Relaxed point defects in Al4SiO4 (Cmc21)

Each is one defect in a periodic cell, named by the atoms that it adds and removes. Nearby atoms may have rearranged, and its site needn't be the most stable one. Unless it was free, the lattice is the bulk crystal's, which may come from another functional.

N in place of one O atom (Al32NO31Si8, charge +1, atomic moments summing to 0.8 μB), loosely relaxed in r2SCAN:
72
Lattice="6.2025 9.0123 0 6.2025 -9.0123 0 6.2025 0 -9.9777" pbc="T T T"
O 12.379 -3.829 -8.989
O 9.321 0.668 -9.017
O 15.524 0.682 -8.976
O 12.375 5.179 -8.999
Si 12.432 -7.059 -8.756
Si 15.48 -2.565 -8.76
Si 12.421 1.924 -8.754
Si 9.279 -2.601 -8.744
Al 9.333 -0.46 -7.677
Al 12.397 4.041 -7.66
Al 12.388 -4.955 -7.637
Al 15.512 -0.452 -7.645
Al 9.295 -3.937 -6.768
Al 6.212 0.58 -6.823
Al 12.437 0.563 -6.811
Al 9.293 5.082 -6.811
O 7.832 -0.299 -6.555
O 10.831 -0.335 -6.566
O 7.667 -4.803 -6.51
O 10.899 -4.838 -6.517
O 4.621 -0.338 -6.54
O 14.035 -0.33 -6.512
O 7.686 4.196 -6.522
O 10.889 4.166 -6.538
O 9.33 -2.55 -5.599
O 6.187 1.915 -5.603
O 12.423 1.918 -5.605
O 9.322 6.424 -5.597
Al 7.475 -5.892 -5.056
Al 11.099 -5.92 -5.053
Al 4.374 -1.383 -5.078
Al 10.637 -1.383 -5.09
Al 8.091 -1.334 -5.094
Al 7.434 3.119 -5.079
Al 11.139 3.068 -5.107
Al 14.238 -1.406 -5.047
O 9.364 -0.531 -4.094
O 6.159 -5.14 -4.027
O 3.129 -0.67 -4.004
O 6.18 3.834 -4.009
Si 6.247 -2.051 -3.86
Si 9.278 -6.414 -3.751
Si 9.288 2.639 -3.787
Si 12.418 -1.916 -3.748
Al 3.081 0.471 -2.661
Al 6.176 4.968 -2.659
Al 6.195 -4.118 -2.587
Al 9.335 0.302 -2.546
Al 9.307 -5.064 -1.784
Al 12.436 -0.556 -1.783
Al 6.187 -0.52 -1.654
Al 9.261 3.918 -1.71
O 4.571 0.312 -1.554
N 7.796 0.307 -1.6
O 4.675 -4.215 -1.55
O 7.679 -4.205 -1.511
O 1.616 0.342 -1.532
O 10.852 0.365 -1.53
O 7.676 4.827 -1.544
O 4.693 4.858 -1.541
O 6.136 -2.008 -0.689
O 3.118 2.581 -0.622
O 9.318 2.582 -0.57
O 6.197 7.087 -0.619
Al 4.878 -3.15 -0.057
Al 7.455 -3.104 -0.057
Al 1.839 1.416 -0.064
Al 4.396 1.416 -0.07
Al 8.026 1.368 -0.089
Al 4.905 5.927 -0.067
Al 7.457 5.902 -0.062
Al 10.593 1.416 -0.031

N in place of one O atom (Al32NO31Si8, atomic moments summing to 0.5 μB), loosely relaxed in r2SCAN:
72
Lattice="6.2025 9.0123 0 6.2025 -9.0123 0 6.2025 0 -9.9777" pbc="T T T"
O 12.383 -3.83 -9.01
O 9.333 0.663 -9.011
O 15.536 0.708 -8.952
O 12.374 5.192 -8.978
Si 15.476 -2.565 -8.76
Si 12.448 -7.094 -8.734
Si 9.29 -2.612 -8.739
Si 12.429 1.956 -8.743
Al 12.383 -4.962 -7.662
Al 9.319 -0.468 -7.668
Al 15.517 -0.449 -7.64
Al 12.383 4.048 -7.634
Al 9.284 -3.945 -6.756
Al 6.211 0.555 -6.777
Al 12.427 0.56 -6.818
Al 9.288 5.074 -6.801
O 10.825 -0.344 -6.567
O 7.664 -4.823 -6.495
O 10.897 -4.846 -6.527
O 4.606 -0.344 -6.528
O 7.839 -0.309 -6.535
O 14.026 -0.331 -6.524
O 10.87 4.141 -6.511
O 7.676 4.192 -6.531
O 9.322 -2.559 -5.595
O 6.191 1.927 -5.598
O 12.41 1.892 -5.595
O 9.295 6.421 -5.606
Al 11.097 -5.918 -5.054
Al 4.39 -1.424 -5.061
Al 8.046 -1.369 -5.055
Al 10.613 -1.384 -5.085
Al 14.235 -1.398 -5.054
Al 11.123 3.036 -5.079
Al 7.435 3.13 -5.074
Al 7.463 -5.916 -5.038
O 9.356 -0.56 -4.076
O 6.147 -5.226 -3.992
O 3.114 -0.677 -4.012
O 6.175 3.849 -4.012
Si 6.221 -1.94 -3.785
Si 9.285 -6.423 -3.747
Si 12.409 -1.908 -3.75
Si 9.263 2.641 -3.743
Al 6.189 -4.043 -2.673
Al 3.119 0.456 -2.66
Al 6.18 4.978 -2.656
Al 9.331 0.304 -2.543
Al 9.292 -5.059 -1.784
Al 12.443 -0.55 -1.782
Al 6.22 -0.54 -1.829
Al 9.281 3.953 -1.703
O 4.682 -4.167 -1.566
N 7.824 0.354 -1.559
O 7.674 -4.182 -1.542
O 1.634 0.333 -1.533
O 4.585 0.333 -1.548
O 10.865 0.377 -1.529
O 7.673 4.838 -1.53
O 4.694 4.859 -1.539
O 6.163 -1.942 -0.658
O 3.122 2.588 -0.614
O 6.197 7.09 -0.614
O 9.341 2.626 -0.544
Al 4.903 -3.096 -0.085
Al 7.451 -3.082 -0.089
Al 1.853 1.408 -0.066
Al 4.412 1.406 -0.078
Al 8.038 1.408 -0.066
Al 4.905 5.926 -0.062
Al 10.598 1.427 -0.03
Al 7.457 5.908 -0.047
